Zr4N4At3I (Fmm2)

This crystal was modelled from HfNAt (Pmmn; itself a constructed crystal) by replacing Hf by Zr, then replacing 25% of the At by I in an ordered pattern.

How was it computed?
Structure relaxed by HSE06+D3 in the program VASP. Relaxed separately: r2SCAN+D3(BJ) (VASP) and the machine-learned potential PET-MAD-S 1.6+D3(BJ).

Computing times, on virtual CPUs of a shared Intel Xeon server
Method | k-points | One run
HSE06+D3 (VASP) | 3×3×3 | 16 min on 16 CPUs
r2SCAN+D3(BJ) (VASP) | 4×4×4 | 4.5 min on 2 CPUs
r2SCAN+rVV10 (VASP) | 4×4×4 | 15 min on 1 CPU
rMGGAC (VASP) | 4×4×4 | 15 min on 4 CPUs
DD-r2SCANH (VASP) | 3×3×3 | 9.4 min on 16 CPUs
PET-MAD-S 1.6+D3(BJ) | n/a | under 1 s on 1 CPU
One run is the wall time to compute the 12-atom cell from scratch, at fixed geometry with those k-points, plus any analysis of its bands, orbitals and charges, which differs between methods. One run of DD-r2SCANH (VASP) leaves out the run for its permittivity. Semilocal runs correct the energies, forces and stresses of HSE06+D3 (VASP) for a coarse k-mesh, and a single run's time leaves them out.

Spin-orbit coupling is left out of the properties listed below, though the crystal holds I. The formation energy's elemental references include the I2 molecule. Spin-orbit coupling splits the 6p bands of At by 2 eV or more, so the gaps, masses and densities of states of a method without it are rough. HSE06+D3 (VASP): In tests on layered crystals, this functional mostly had a layer's own lattice within 1%, but put the layers 2 to 3% too far apart. The HSE06+D3 k-mesh is coarse, which can put its gap about 0.05 eV off.

Where are the atoms?
The crystal is orthorhombic, Fmm2 (No. 42), with a = 7.517 Å, b = 8.190 Å, c = 19.742 Å. Its sites are N 4a (0, 0, 0.7396), 4a (0, 0, 0.2388), 8b (1/4, 1/4, 0.2616); Zr 8c (0, 1/4, 0.2077), 8d (0.250, 0, 0.2930); I 4a (0, 0, 0.4092); At 4a (0, 0, 0.9144), 8b (1/4, 1/4, 0.0866).

What does the calculation predict?
Band gap (eV): HSE06+D3 gives 1.68, r2SCAN+D3(BJ) gives 1.20
Formation energy (eV/atom): r2SCAN+D3(BJ) gives −1.721, PET-MAD-S 1.6+D3(BJ) gives −1.673
Volume per atom (Å³): HSE06+D3 gives 25.32, r2SCAN+D3(BJ) gives 25.07, PET-MAD-S 1.6+D3(BJ) gives 24.93
Bulk modulus (GPa): PET-MAD-S 1.6+D3(BJ) gives 39

In HSE06+D3 the gap is nearly direct in this ordered cell; the conduction edge is mainly Zr d.

What is known of its stability?
At 0 K, PET-MAD-S 1.6+D3(BJ) finds a vibration that is very soft or unstable.